Relaxed structures: P63/mmc SrIn2P2(0001) on P4/nmm LaOF(101)

2 cells of SrIn2P2(0001) on 1 of LaOF(101), with [11-20] along [010]; the film is strained by −0.5% and −1.2% in the plane and +0.6% along its normal. The learned potential PET-MAD placed the film on the substrate, for up to three pairs of terminations. DFT then relaxed up to 6 Å on each side of the interface, with the rest of the substrate held and the rest of the film rigid, and the same atoms of each slab alone.

The interface (12 F, 12 In, 12 La, 12 O, 12 P and 6 Sr atoms), relaxed in r2SCAN+rVV10:
66
Lattice="4.0587 0 0 0 7.0767 0 0 0 60.48" pbc="T T F"
O 2.03 1.323 7.934
F 0.004 4.91 7.949
La 0.003 0.354 8.616
La 2.028 3.521 8.823
O 0.001 2.499 9.574
F 2.031 6.055 9.605
F 0.003 0.146 11.177
O 2.029 3.666 11.192
La 0 2.652 11.927
La 2.026 5.861 12.146
F 2.029 1.304 12.874
O 0 4.842 12.874
F 0 2.468 14.536
O 2.029 6.006 14.536
La 0 4.979 15.256
La 2.029 1.121 15.479
O 0 0.093 16.198
F 2.029 3.632 16.198
O 2.029 1.257 17.861
F 0 4.796 17.861
La 0 0.23 18.58
La 2.029 3.449 18.804
O 0 2.421 19.523
F 2.029 5.96 19.523
F 0 0.047 21.186
O 2.029 3.585 21.186
La 0 2.548 21.926
La 2.028 5.785 22.113
F 2.029 1.169 22.779
O 0 4.79 22.86
F 4.058 1.96 24.447
O 2.029 6.069 24.531
F 2.029 3.436 24.583
La 4.058 4.848 25.149
La 2.029 1.061 25.408
O 4.058 7.045 26.392
In 2.032 3.644 28.054
In 0.001 7.016 28.477
P 2.03 1.233 29.338
P 0.002 4.684 29.462
Sr 0.001 2.381 31.358
Sr 2.031 5.894 31.384
P 0.001 0.018 33.324
P 2.031 3.556 33.324
In 2.03 1.202 34.47
In 0.001 4.74 34.47
In 2.03 1.206 37.248
In 0.001 4.744 37.248
P 0.001 0.023 38.394
P 2.03 3.561 38.394
Sr 0.001 2.382 40.355
Sr 2.031 5.92 40.355
P 2.031 1.197 42.318
P 0.001 4.736 42.318
In 0.002 0.013 43.465
In 2.031 3.551 43.465
In 0.002 0.009 46.244
In 2.031 3.548 46.244
P 2.031 1.192 47.391
P 0.002 4.731 47.391
Sr 0.001 2.376 49.389
Sr 2.031 5.914 49.389
P 0.001 0.021 51.326
P 2.03 3.559 51.326
In 2.028 1.206 52.546
In 4.058 4.745 52.546

The strained slab of P63/mmc SrIn2P2(0001) alone (12 In, 12 P and 6 Sr atoms), relaxed in r2SCAN+rVV10:
30
Lattice="4.0587 0 0 0 7.0767 0 0 0 38.4" pbc="T T F"
In 2.031 3.736 6.76
In 0.001 7.015 7.858
P 2.03 1.32 8.33
P 0.001 4.667 8.51
Sr 0.001 2.421 10.431
Sr 2.03 5.857 10.487
P 0.001 0.02 12.415
P 2.03 3.559 12.415
In 2.03 1.204 13.561
In 0 4.743 13.561
In 2.03 1.208 16.339
In 0 4.747 16.339
P 0.001 0.025 17.485
P 2.03 3.563 17.485
Sr 0.001 2.384 19.446
Sr 2.03 5.922 19.446
P 2.03 1.2 21.41
P 0.001 4.738 21.41
In 0.002 0.015 22.557
In 2.031 3.554 22.557
In 0.002 0.011 25.335
In 2.031 3.55 25.335
P 2.031 1.195 26.482
P 0.001 4.733 26.482
Sr 0.001 2.378 28.481
Sr 2.03 5.916 28.481
P 0 0.023 30.417
P 2.03 3.561 30.417
In 2.028 1.209 31.638
In 4.057 4.747 31.638
